Relaxed structures from a DFT study of an N dangling bond (backed by two Si) near the interface of Si3N4 on the polar faces of GaN

They can include metastable forms and reference structures, such as a clean host or a free molecule. Learned potentials proposed many of the starting structures, and made any amorphous part.

A periodic cell (Ga75H20N146Si50, charge +1), relaxed in HSE06:
291
Lattice="11.4786 0 0 -0.4415 11.4701 0 -0.2932 -0.2245 23.9293" pbc="T T T"
H 7.245 10.304 0.031
N 10.15 1.228 0.439
N 0.018 6.624 0.51
N 9.165 4.404 0.673
N 6.982 1.963 0.814
N 3.818 2.711 0.836
N 0.748 3.572 0.802
N 6.118 4.98 0.764
N 2.159 8.86 0.844
N 10.534 9.637 0.796
N 4.295 11.088 0.786
N 1.679 0.435 0.859
N 3.044 5.777 0.871
N 8.3 7.357 0.927
N 5.259 8.078 0.91
N 7.413 10.402 1.019
Ga 8.725 2.499 1.258
Ga 9.227 10.972 1.33
Ga 0.395 1.685 1.355
Ga 5.678 3.171 1.412
Ga 10.937 4.872 1.403
Ga 4.74 6.262 1.424
Ga 1.769 7.03 1.361
Ga 10.128 7.841 1.351
Ga 0.835 10.187 1.405
Ga 6.524 0.27 1.461
Ga 3.366 0.902 1.466
Ga 2.568 4.086 1.463
Ga 7.834 5.563 1.459
Ga 3.911 9.337 1.507
Ga 6.995 8.614 1.573
N 0.352 1.75 3.336
N 8.795 2.509 3.275
N 10.964 4.836 3.328
N 10.106 7.848 3.315
N 9.219 10.943 3.309
N 6.534 0.199 3.413
N 3.474 0.952 3.415
N 5.651 3.264 3.374
N 2.564 4.004 3.408
N 7.873 5.552 3.381
N 4.813 6.318 3.393
N 1.687 7.092 3.352
N 3.91 9.367 3.425
N 0.813 10.129 3.376
N 7.004 8.615 3.476
Ga 1.679 0.46 3.992
Ga 10.091 1.244 4
Ga 7.011 2.001 3.967
Ga 3.9 2.74 4.036
Ga 0.799 3.515 4.003
Ga 9.211 4.272 3.986
Ga 6.102 5.032 4.029
Ga 3.021 5.809 3.986
Ga -0.054 6.601 4.02
Ga 8.353 7.335 4.025
Ga 2.121 8.863 4.027
Ga 10.529 9.649 3.986
Ga 7.456 10.431 4.021
Ga 5.23 8.084 4.068
Ga 4.345 11.162 4.067
N 7.016 1.996 5.944
N 9.223 4.28 5.941
N 10.532 9.652 5.949
N 1.692 0.468 5.969
N 10.098 1.233 5.968
N 3.912 2.752 5.99
N 0.812 3.518 5.964
N 6.126 5.036 5.974
N 3.029 5.81 5.955
N -0.061 6.585 5.972
N 8.351 7.345 5.969
N 5.236 8.098 6.003
N 2.137 8.879 5.977
N 7.461 10.42 5.976
N 4.352 11.167 6.012
Ga 6.569 0.219 6.611
Ga 3.453 0.973 6.625
Ga 0.384 1.74 6.636
Ga 8.771 2.503 6.602
Ga 5.685 3.25 6.609
Ga 2.582 4.029 6.606
Ga 10.983 4.793 6.606
Ga 7.895 5.555 6.579
Ga 4.794 6.301 6.608
Ga 1.718 7.089 6.597
Ga 10.109 7.881 6.612
Ga 7.015 8.627 6.586
Ga 3.904 9.376 6.615
Ga 0.817 10.158 6.619
Ga 9.223 10.923 6.621
N 7.902 5.565 8.522
N 1.731 7.094 8.544
N 7.017 8.629 8.535
N 6.567 0.211 8.581
N 3.462 0.976 8.584
N 0.398 1.738 8.62
N 8.775 2.514 8.564
N 5.69 3.245 8.57
N 2.589 4.025 8.571
N 11 4.796 8.567
N 4.811 6.29 8.561
N 10.119 7.909 8.569
N 3.911 9.365 8.557
N 0.834 10.158 8.593
N 9.229 10.929 8.589
Ga -0.039 6.606 9.149
Ga 8.346 7.349 9.143
Ga 5.251 8.088 9.142
Ga 10.093 1.249 9.223
Ga 7.02 1.992 9.222
Ga 3.916 2.759 9.219
Ga 9.219 4.309 9.172
Ga 6.156 5.025 9.184
Ga 3.033 5.807 9.198
Ga 2.151 8.868 9.215
Ga 7.458 10.403 9.19
Ga 4.336 11.151 9.175
Ga 1.725 0.451 9.281
Ga 0.846 3.525 9.255
Ga 10.563 9.692 9.275
N 9.227 4.353 11.117
N 6.188 4.993 11.147
N 3.034 5.811 11.148
N -0.039 6.642 11.076
N 8.357 7.36 11.068
N 5.267 8.053 11.081
N 4.305 11.103 11.116
N 10.069 1.276 11.183
N 7.038 1.98 11.213
N 3.924 2.766 11.181
N 2.17 8.844 11.176
N 7.449 10.397 11.162
N 1.749 0.437 11.272
N 0.846 3.539 11.268
N 10.577 9.761 11.309
Ga 6.502 0.163 11.721
Ga 10.986 4.885 11.691
Ga 4.827 6.259 11.705
Ga 10.104 7.917 11.71
Ga 7.017 8.589 11.704
Ga 3.955 9.289 11.742
Ga 0.38 1.712 11.85
Ga 8.806 2.609 11.804
Ga 5.691 3.229 11.793
Ga 7.91 5.618 11.817
Ga 1.705 7.064 11.804
Ga 9.145 11.006 11.848
Ga 3.524 0.972 11.853
Ga 2.632 4.064 11.913
Ga 0.953 10.112 11.998
H 0.236 1.448 13.387
N 6.097 -0.017 13.548
H 3.84 1.151 13.46
N 5.06 6.094 13.602
N 10.008 7.868 13.602
N 7.003 8.278 13.593
N 9.011 3.036 13.73
N 10.877 5.252 13.658
N 1.437 7.145 13.728
N 4.094 8.672 13.746
N 2.985 4.293 13.792
N 8.172 5.78 13.775
N 9.011 -0.015 13.938
N 5.594 3.134 13.888
H 0.116 4.617 14.019
N 1.615 9.806 13.956
H 6.565 3.369 14.12
H 4.305 9.609 14.118
Si -0.19 6.933 14.233
Si 8.431 7.462 14.172
Si 5.524 7.602 14.196
Si 9.302 4.661 14.293
H 0.649 2.488 14.386
Si 4.583 4.654 14.353
Si 2.431 8.335 14.472
H 9.31 10.952 14.47
Si 5.567 1.314 14.561
Si 6.94 11.159 14.62
Si 8.823 1.67 14.723
N 0.673 3.259 15.066
N 7.245 1.358 15.274
Si 2.244 3.883 15.251
Si 0.931 10.53 15.267
N 1.532 0.74 15.52
N 10.711 10.537 15.697
N 3.387 2.701 15.835
N 4.654 0.433 15.905
N 10.123 1.683 15.895
N 5.711 7.625 15.909
N 8.474 7.945 15.851
N 6.566 10.171 15.932
Si 10.75 3.222 15.974
N 9.511 4.363 16.032
N -0.384 6.954 15.971
N 4.654 4.828 16.088
N 2.815 7.991 16.168
Si -0.073 0.677 16.29
Si 3.032 1.139 16.279
N 1.882 5.193 16.415
Si 7.025 8.599 16.448
Si 9.77 7.636 16.898
Si 4.387 7.894 16.893
N 1.329 9.986 16.913
Si 5.261 10.851 16.927
Si 4.528 3.328 16.979
Si 0.471 5.913 17.032
H 6.391 2.022 17.058
N 10.612 4.444 17.2
Si 3.401 5.377 17.212
Si -0.313 10.133 17.333
N 4.256 9.541 17.528
Si 2.538 9.121 17.623
N 5.678 2.342 17.715
H 6.741 6.096 17.805
N 2.599 1.325 17.918
N -0.121 0.261 18.011
N 10.304 8.901 17.983
N 9.346 6.475 18.066
N 4.031 6.681 18.101
N 6.831 0.114 18.178
N 3.476 3.976 18.187
N 7.07 8.763 18.16
H 2.067 0.581 18.341
H 8.824 2.036 18.36
N 0.571 6.749 18.541
Si 7.869 6.027 18.742
Si 2.675 2.694 18.928
Si 9.857 3.898 18.947
Si 7.348 10.354 18.888
N 9.639 2.194 18.952
Si 5.889 1.271 19.158
N 8.241 4.435 19.266
Si 10.524 6.516 19.321
N 2.088 8.821 19.343
Si 10.354 0.68 19.393
N 8.956 10.676 19.497
Si 6.469 8.118 19.721
Si 10.08 9.293 19.669
Si 4.24 6.264 19.822
N 1.268 2.993 19.896
N 10.907 4.899 19.861
Si 1.571 7.242 19.922
N 4.96 -0.075 19.953
N 3.782 2.276 20.136
N 5.374 4.892 20.176
N 2.514 5.824 20.221
N 7.464 6.842 20.23
N 9.873 7.75 20.315
N 4.862 7.913 20.267
N 6.614 9.742 20.32
N 6.364 2.483 20.363
Si 7.039 4.067 20.424
N 2.116 0.297 20.492
Si 1.075 4.612 20.533
N -0.052 9.873 20.622
Si 1.697 10.044 20.588
Si 3.748 0.709 20.806
Si 4.858 3.348 20.772
Si 4.759 9.734 20.807
Si 1.106 1.587 21.02
N 10.951 0.954 21.093
H -0.399 10.7 21.119
N 0.664 7.33 21.509
Si 8.661 7.345 21.455
H 0.13 8.197 21.474
N 3.12 9.882 21.671
Si 7.237 10.071 21.92
N 8.347 0.256 22.156
N 7.329 4.312 22.156
N 0.697 4.798 22.229
N 9.528 5.989 22.313
N 8.173 8.714 22.308
N 4.488 3.623 22.423
N 5.508 10.134 22.403
H 7.55 0.791 22.519
N 4.046 0.925 22.478
Si 9.776 1.244 22.503
N 1.647 2.296 22.501
N 10.079 3.014 22.506
H 5.445 6.109 22.562
Si -0.195 6.215 22.618
Si 8.936 4.377 22.827
Si 5.755 4.717 22.946
Si 3.399 2.393 23.046
Si 0.345 3.336 23.01
Si 4.037 10.821 22.968
H 10.182 9.403 23.706
H 7.949 7.299 23.849
H 5.006 7.91 23.822
H 1.926 8.647 23.755

A periodic cell (Ga150H41N292Si100, charge +1), relaxed in HSE06:
583
Lattice="11.0371 11.4701 0 -11.9201 11.4701 0 -0.2932 -0.2245 23.9293" pbc="T T T"
H -4.231 10.301 0.026
H 7.243 10.301 0.024
N -1.765 12.7 0.429
N 9.716 12.7 0.45
N 0.024 6.629 0.543
N -0.416 18.095 0.501
N -2.303 4.403 0.686
N -2.747 15.876 0.666
N 0.757 3.566 0.838
N 2.163 8.858 0.842
N -0.944 9.636 0.793
N -7.178 11.087 0.78
N 4.299 11.088 0.778
N -4.932 13.435 0.814
N 6.547 13.433 0.814
N -8.086 14.182 0.843
N 3.383 14.183 0.825
N 0.312 15.042 0.793
N 5.681 16.45 0.76
N -5.793 16.451 0.761
N 1.721 20.33 0.837
N -1.383 21.106 0.789
N 3.053 5.776 0.888
N -3.177 7.358 0.933
N -6.217 8.079 0.902
N 5.264 8.077 0.905
N -10.236 11.904 0.864
N 1.239 11.903 0.851
N 2.606 17.247 0.864
N -3.616 18.826 0.919
N -4.064 10.404 1.014
N 7.416 10.399 1.012
Ga -2.25 10.972 1.322
Ga 9.229 10.971 1.324
Ga -0.043 13.155 1.346
Ga -3.188 13.97 1.25
Ga 8.292 13.969 1.257
Ga -1.788 19.31 1.342
Ga 0.401 1.681 1.366
Ga -0.533 4.874 1.418
Ga 4.749 6.261 1.425
Ga 1.777 7.029 1.371
Ga -1.348 7.84 1.357
Ga 0.837 10.184 1.397
Ga -6.233 14.644 1.413
Ga 5.241 14.64 1.404
Ga -0.976 16.343 1.395
Ga 4.303 17.732 1.413
Ga 1.332 18.5 1.353
Ga 0.397 21.655 1.399
Ga 2.579 4.083 1.472
Ga -3.64 5.562 1.457
Ga -7.564 9.338 1.499
Ga 3.914 9.336 1.498
Ga -5.393 11.742 1.455
Ga 6.085 11.738 1.452
Ga -8.547 12.372 1.462
Ga 2.928 12.372 1.453
Ga 2.131 15.555 1.453
Ga -4.079 17.032 1.455
Ga -4.483 8.616 1.567
Ga 6.999 8.612 1.566
N 0.354 1.744 3.342
N -0.513 4.834 3.339
N -1.373 7.849 3.318
N -2.259 10.943 3.303
N 9.219 10.937 3.302
N -0.09 13.218 3.329
N -3.123 13.978 3.27
N 8.354 13.976 3.272
N -0.955 16.304 3.321
N 1.245 18.561 3.343
N -1.814 19.315 3.307
N 2.57 4.001 3.415
N -3.606 5.551 3.378
N 4.818 6.316 3.394
N 1.691 7.091 3.357
N -7.57 9.367 3.417
N 3.91 9.364 3.417
N 0.813 10.126 3.369
N -5.386 11.669 3.408
N 6.09 11.664 3.404
N -8.443 12.42 3.413
N 3.031 12.419 3.403
N -6.265 14.733 3.374
N 5.207 14.732 3.365
N 2.122 15.472 3.398
N -4.044 17.02 3.377
N 4.369 17.788 3.383
N 0.372 21.594 3.37
N -4.476 8.616 3.47
N 7.005 8.61 3.469
Ga 0.802 3.512 4.002
Ga -2.269 4.269 3.981
Ga 3.025 5.807 3.986
Ga -0.053 6.602 4.02
Ga -3.128 7.336 4.019
Ga 2.121 8.863 4.025
Ga -0.95 9.65 3.982
Ga -4.022 10.431 4.015
Ga 7.455 10.426 4.011
Ga -10.238 11.924 3.989
Ga 1.237 11.927 3.985
Ga -1.829 12.712 3.995
Ga 9.649 12.708 3.993
Ga -4.906 13.47 3.965
Ga 6.568 13.467 3.954
Ga -8.016 14.207 4.037
Ga 3.455 14.207 4.024
Ga 0.357 14.983 3.995
Ga -2.708 15.74 3.982
Ga -5.815 16.5 4.029
Ga 5.658 16.5 4.016
Ga 2.578 17.277 3.975
Ga -0.496 18.069 4.013
Ga -3.567 18.802 4.02
Ga 1.679 20.331 4.021
Ga -1.391 21.115 3.979
Ga -6.25 8.084 4.058
Ga 5.231 8.082 4.065
Ga -7.133 11.16 4.064
Ga 4.342 11.158 4.057
N -2.261 4.277 5.933
N -0.95 9.652 5.943
N -4.905 13.463 5.941
N 6.567 13.457 5.928
N -2.7 15.747 5.937
N 2.581 17.276 5.944
N -1.39 21.115 5.94
N -1.383 1.225 5.957
N 0.813 3.513 5.958
N -5.361 5.034 5.959
N 3.029 5.806 5.954
N -0.063 6.584 5.966
N -3.132 7.346 5.96
N -6.248 8.098 5.992
N 5.232 8.093 6
N -9.345 8.876 5.971
N 2.133 8.876 5.974
N -4.02 10.42 5.969
N 7.456 10.411 5.963
N -7.128 11.164 6.008
N 4.345 11.159 6
N -10.228 11.931 5.963
N 1.245 11.932 5.962
N -1.825 12.7 5.963
N -8.008 14.217 5.989
N 3.46 14.215 5.975
N 0.366 14.984 5.956
N -5.796 16.502 5.973
N -0.507 18.051 5.965
N -3.572 18.81 5.964
Ga 0.383 1.734 6.623
Ga -2.714 2.494 6.582
Ga 2.582 4.026 6.604
Ga -0.496 4.79 6.591
Ga -3.592 5.555 6.562
Ga -6.692 6.301 6.594
Ga 4.791 6.297 6.609
Ga 1.717 7.085 6.595
Ga -1.372 7.88 6.602
Ga -4.47 8.628 6.576
Ga 7.01 8.622 6.584
Ga -7.579 9.374 6.611
Ga 3.899 9.37 6.613
Ga -10.666 10.154 6.615
Ga 0.812 10.153 6.619
Ga -2.258 10.919 6.62
Ga 9.218 10.913 6.608
Ga -5.354 11.688 6.609
Ga 6.121 11.679 6.597
Ga -8.47 12.44 6.625
Ga 3.007 12.437 6.617
Ga -0.061 13.205 6.63
Ga -3.152 13.97 6.6
Ga -6.238 14.717 6.611
Ga 5.234 14.715 6.585
Ga 2.136 15.496 6.596
Ga -0.94 16.26 6.601
Ga -4.028 17.021 6.578
Ga 1.272 18.557 6.591
Ga -1.815 19.346 6.608
N -2.716 2.5 8.536
N -0.482 4.793 8.544
N -3.593 5.569 8.5
N -6.684 6.293 8.543
N 1.725 7.086 8.539
N -4.474 8.633 8.521
N 7.008 8.621 8.532
N 5.231 14.709 8.538
N -4.025 17.029 8.52
N 1.28 18.563 8.536
N 0.394 1.732 8.597
N 2.586 4.02 8.564
N 4.803 6.282 8.561
N -1.364 7.907 8.553
N -7.577 9.365 8.552
N 3.9 9.354 8.553
N 0.824 10.148 8.592
N -10.655 10.155 8.587
N -2.255 10.923 8.588
N 9.218 10.913 8.569
N -5.36 11.681 8.578
N 6.112 11.664 8.56
N -8.466 12.444 8.582
N 3.011 12.436 8.574
N -0.05 13.202 8.612
N -3.151 13.98 8.562
N -6.236 14.711 8.571
N 2.139 15.491 8.56
N -0.926 16.262 8.561
N -1.808 19.373 8.564
Ga -2.269 4.303 9.125
Ga -5.344 5.02 9.149
Ga -0.048 6.602 9.139
Ga -3.138 7.358 9.12
Ga -6.237 8.087 9.135
Ga 5.242 8.079 9.143
Ga -0.487 18.072 9.145
Ga -3.582 18.814 9.141
Ga -1.387 1.232 9.19
Ga 0.84 3.518 9.24
Ga 3.023 5.8 9.204
Ga -9.337 8.868 9.212
Ga 2.142 8.856 9.219
Ga -4.029 10.402 9.189
Ga 7.45 10.397 9.186
Ga 4.326 11.139 9.173
Ga -7.15 11.15 9.175
Ga -1.833 12.713 9.221
Ga 6.557 13.45 9.181
Ga -4.907 13.459 9.224
Ga -8.013 14.226 9.223
Ga 3.463 14.221 9.206
Ga 0.398 14.989 9.249
Ga -2.706 15.774 9.171
Ga -5.772 16.491 9.188
Ga 2.58 17.275 9.19
Ga -0.924 9.68 9.281
Ga -10.206 11.919 9.279
Ga 1.274 11.911 9.276
Ga -1.367 21.158 9.273
N -3.127 7.38 11.037
N -1.408 1.247 11.132
N -2.274 4.341 11.05
N -5.329 4.986 11.101
N -0.053 6.635 11.06
N 5.256 8.039 11.081
N -6.222 8.054 11.075
N -7.183 11.104 11.113
N 4.289 11.085 11.112
N 6.559 13.431 11.15
N -2.699 15.818 11.115
N 2.577 17.279 11.137
N -0.487 18.107 11.071
N -3.571 18.822 11.064
N 0.837 3.533 11.238
N 3.02 5.801 11.152
N -9.32 8.848 11.172
N 2.156 8.825 11.177
N -4.041 10.398 11.16
N 7.439 10.389 11.159
N -1.859 12.739 11.179
N -4.889 13.448 11.214
N -8.008 14.234 11.182
N 3.466 14.226 11.164
N -5.741 16.456 11.151
N -0.914 9.744 11.319
N -10.188 11.908 11.265
N 1.292 11.891 11.259
N 0.397 15.002 11.26
N -1.355 21.225 11.302
Ga -2.699 2.566 11.694
Ga -0.513 4.868 11.651
Ga -3.599 5.624 11.71
Ga 4.812 6.245 11.715
Ga -6.666 6.258 11.693
Ga -1.38 7.895 11.735
Ga -4.47 8.589 11.703
Ga 7.006 8.581 11.702
Ga -7.534 9.292 11.738
Ga 3.941 9.272 11.747
Ga -5.429 11.631 11.724
Ga 6.045 11.626 11.71
Ga -0.938 16.35 11.688
Ga -1.825 19.383 11.703
Ga 0.359 1.718 11.846
Ga 1.681 7.045 11.816
Ga -2.341 10.999 11.848
Ga -0.067 13.173 11.843
Ga -3.12 14.074 11.803
Ga -6.243 14.692 11.798
Ga 5.237 14.689 11.763
Ga -4.018 17.082 11.818
Ga 1.257 18.537 11.799
Ga 2.611 4.055 11.928
Ga 9.135 11.005 11.857
Ga -8.415 12.44 11.858
Ga 3.065 12.429 11.851
Ga 2.185 15.527 11.902
Ga -10.541 10.117 11.998
Ga 0.944 10.096 12
H 0.213 1.521 13.388
H 3.326 12.597 13.442
H -0.207 12.916 13.382
N -2.536 2.952 13.546
N 5.67 11.485 13.544
H -8.12 12.599 13.455
N -0.685 5.193 13.585
N -3.395 5.776 13.627
N -6.445 6.112 13.59
N 5.042 6.069 13.612
N -1.478 7.811 13.633
N -4.486 8.292 13.599
N 6.991 8.252 13.585
N -5.825 11.452 13.553
N -1.921 19.335 13.595
N 1.403 7.102 13.743
N 4.077 8.643 13.741
N -7.406 8.697 13.742
N -2.904 14.499 13.728
N -1.039 16.721 13.655
N 0.988 18.639 13.72
N 2.951 4.271 13.808
N 2.54 15.762 13.78
N -3.746 17.24 13.774
N 1.605 9.775 13.949
N -2.906 11.447 13.93
N 8.583 11.473 13.941
N -6.34 14.586 13.893
N 5.148 14.61 13.865
H -0.021 4.527 14.008
N -9.905 9.839 13.961
H -0.319 16.09 14.016
Si -2.326 4.573 14.075
Si -3.075 7.413 14.149
H -7.184 9.634 14.109
H 4.274 9.576 14.13
H -5.374 14.839 14.126
H 6.123 14.848 14.078
Si -5.976 7.618 14.189
Si 5.514 7.58 14.197
Si -0.635 18.409 14.225
Si -3.495 18.925 14.168
Si -0.219 6.823 14.267
Si -2.614 16.125 14.291
Si 4.14 16.131 14.337
H 0.216 13.954 14.385
Si -7.368 16.1 14.373
H 0.447 2.656 14.464
Si 2.408 8.294 14.476
H -2.164 10.944 14.461
H 9.319 10.979 14.491
Si 1.962 19.842 14.472
Si -4.534 11.145 14.618
Si 6.958 11.191 14.621
Si -6.341 12.783 14.575
Si 5.163 12.807 14.574
Si -3.089 13.131 14.72
Si 8.396 13.192 14.712
N 0.239 14.724 15.065
N 0.549 3.398 15.159
Si 1.808 15.354 15.243
Si 2.172 3.905 15.276
Si 0.934 10.512 15.258
Si -10.583 10.609 15.258
N -4.664 12.818 15.276
N 6.814 12.852 15.284
N 1.102 12.194 15.511
N -10.403 12.284 15.514
N -2.279 4.322 15.74
N -0.769 10.53 15.678
N -1.243 22.12 15.692
N 2.95 14.173 15.827
N -3.44 19.423 15.843
N -1.382 1.837 15.911
N -5.793 7.634 15.902
N 5.717 7.633 15.907
N -3.019 7.841 15.86
N -4.896 10.158 15.936
N 6.574 10.182 15.918
N -7.269 11.923 15.907
N 4.225 11.915 15.898
N -1.786 13.148 15.887
N -8.556 14.207 15.853
N -0.397 6.772 16.018
Si -1.162 14.687 15.973
N -2.401 15.828 16.03
N -0.821 18.431 15.961
N -7.225 16.297 16.102
N 4.218 16.297 16.073
Si -0.87 3.46 16.172
N -8.689 8.025 16.168
N 2.831 8.003 16.166
Si -0.102 0.812 16.288
Si -0.505 12.136 16.28
Si -8.903 12.646 16.287
Si 2.599 12.608 16.267
H -2.449 5.103 16.358
N 1.939 5.243 16.413
Si -4.449 8.569 16.444
Si 7.031 8.611 16.436
N 1.45 16.67 16.403
Si -1.687 7.554 16.901
Si -7.112 7.914 16.892
Si 4.397 7.905 16.896
N -10.179 10.041 16.898
N 1.316 9.964 16.904
Si -6.213 10.856 16.921
Si 5.27 10.857 16.919
Si -2.138 19.128 16.89
Si -7.398 14.805 16.992
Si 4.096 14.798 16.968
Si 0.04 17.394 17.019
H -5.532 13.499 17.059
H 5.973 13.509 17.062
Si 3.433 5.389 17.212
Si 0.483 5.737 17.162
N -1.299 15.918 17.192
Si 2.97 16.847 17.202
Si -0.329 10.109 17.312
Si -0.79 21.687 17.313
N -7.237 9.562 17.518
N 4.26 9.553 17.525
N -0.421 4.204 17.617
Si 2.539 9.116 17.617
Si -8.967 9.164 17.598
N -6.245 13.812 17.719
N 5.247 13.819 17.712
H -4.684 6.042 17.849
H -5.162 17.571 17.795
N -9.331 12.821 17.932
N 2.159 12.797 17.906
N -0.141 0.327 18.014
N -1.186 8.87 17.957
N -0.563 11.713 17.997
N -1.608 20.41 17.956
N -2.094 6.41 18.095
N 4.059 6.692 18.109
N -2.558 17.961 18.057
N 3.593 18.154 18.089
N 3.489 3.997 18.212
N -4.407 8.752 18.156
N 7.081 8.775 18.151
N -5.084 11.582 18.174
N 6.398 11.587 18.174
N 3.044 15.447 18.176
H -9.871 12.078 18.347
H 1.623 12.054 18.326
H -3.078 13.51 18.346
N 0.141 18.231 18.528
N 0.592 6.733 18.595
H 8.284 13.605 18.691
Si -4.034 17.507 18.732
Si -3.564 5.978 18.804
Si -4.127 10.347 18.877
Si 7.364 10.364 18.883
N -2.264 13.665 18.941
Si -9.258 14.194 18.944
Si 2.249 14.164 18.92
Si -2.048 15.371 18.94
N -1.84 2.203 19.128
Si -1.428 3.883 19.053
Si -6.025 12.744 19.155
Si 5.454 12.739 19.151
N -3.137 4.414 19.342
N -9.386 8.838 19.326
N 2.107 8.825 19.344
N -3.662 15.914 19.262
Si -1.38 17.991 19.311
Si -1.117 0.686 19.429
Si -0.926 6.503 19.38
Si -1.558 12.143 19.38
N -2.515 10.669 19.48
N 8.971 10.676 19.508
Si -1.39 9.284 19.647
Si -4.991 8.108 19.72
Si 6.486 8.13 19.713
Si -1.819 20.771 19.653
Si 4.257 6.278 19.831
N -0.994 16.373 19.849
Si 3.819 17.729 19.809
Si 1.587 7.251 19.948
N 4.528 11.394 19.947
N 0.845 14.467 19.892
Si 1.147 18.723 19.905
N 1.288 3.022 19.969
N -6.949 11.398 19.954
N -0.562 4.969 20.081
N 3.368 13.746 20.119
N -8.123 13.754 20.13
N -6.524 16.371 20.184
N 4.964 16.36 20.165
N 2.085 17.299 20.209
N -4.439 18.324 20.219
N 2.552 5.853 20.276
N -3.996 6.845 20.254
N -1.6 7.762 20.325
N -6.603 7.908 20.259
N 4.884 7.926 20.272
N -4.854 9.737 20.315
N 6.631 9.753 20.316
N -2.029 19.228 20.301
Si -4.377 4.033 20.441
N 5.945 13.94 20.363
N -5.541 13.959 20.36
Si -4.869 15.545 20.418
N -9.79 11.778 20.505
N 1.687 11.774 20.486
Si 0.653 16.089 20.524
Si 1.11 4.647 20.617
N -0.041 9.88 20.588
Si 1.709 10.049 20.575
Si -9.769 10.054 20.58
N -0.477 21.348 20.612
Si -6.708 9.732 20.8
Si 4.774 9.737 20.802
Si -8.157 12.191 20.803
Si 3.32 12.181 20.799
Si -7.049 14.825 20.768
Si 4.445 14.822 20.756
Si 0.675 13.06 21.011
N -0.493 0.927 21.144
Si 1.125 1.594 21.057
H -0.395 10.7 21.09
N -0.961 12.427 21.082
H -0.828 22.168 21.122
Si -3.242 18.825 21.442
Si -2.802 7.357 21.476
H 0.135 8.213 21.504
N 0.238 18.803 21.498
H -0.296 19.671 21.462
N 0.681 7.354 21.553
N -8.347 9.877 21.666
N 3.132 9.889 21.666
Si -4.232 10.077 21.915
Si 7.256 10.08 21.915
N -3.567 11.736 22.14
N -4.127 4.292 22.174
N 7.926 11.732 22.165
N -4.577 15.788 22.152
N 0.269 16.272 22.221
N 0.762 4.822 22.325
N -3.294 8.731 22.322
N 8.189 8.719 22.303
N -2.378 17.465 22.301
N -1.946 6.016 22.367
N -5.96 10.135 22.398
N 5.523 10.141 22.399
N -7.418 15.096 22.423
N 4.063 15.094 22.409
Si -1.676 1.248 22.514
N 1.667 2.295 22.541
N -1.366 3.023 22.529
H -4.367 12.278 22.481
H 7.127 12.268 22.52
N -7.856 12.399 22.477
N 3.616 12.399 22.471
Si -2.136 12.718 22.491
N 1.216 13.769 22.494
N -1.83 14.488 22.497
H -6.002 6.106 22.555
H 5.459 6.114 22.565
Si -0.623 17.689 22.606
Si -0.18 6.226 22.65
Si -2.519 4.385 22.841
Si -2.973 15.853 22.819
Si -6.152 16.19 22.942
Si 5.333 16.182 22.94
Si 0.37 3.345 23.047
Si -7.433 10.821 22.96
Si 4.047 10.823 22.959
Si 2.97 13.868 23.034
Si -0.086 14.81 23
Si -8.504 13.865 23.053
H -1.304 9.396 23.704
H 1.489 20.118 23.747
H -1.737 20.872 23.7
H -6.468 7.912 23.814
H 5.01 7.904 23.816
H 1.924 8.634 23.751
H -3.966 18.767 23.84
H -3.521 7.294 23.854
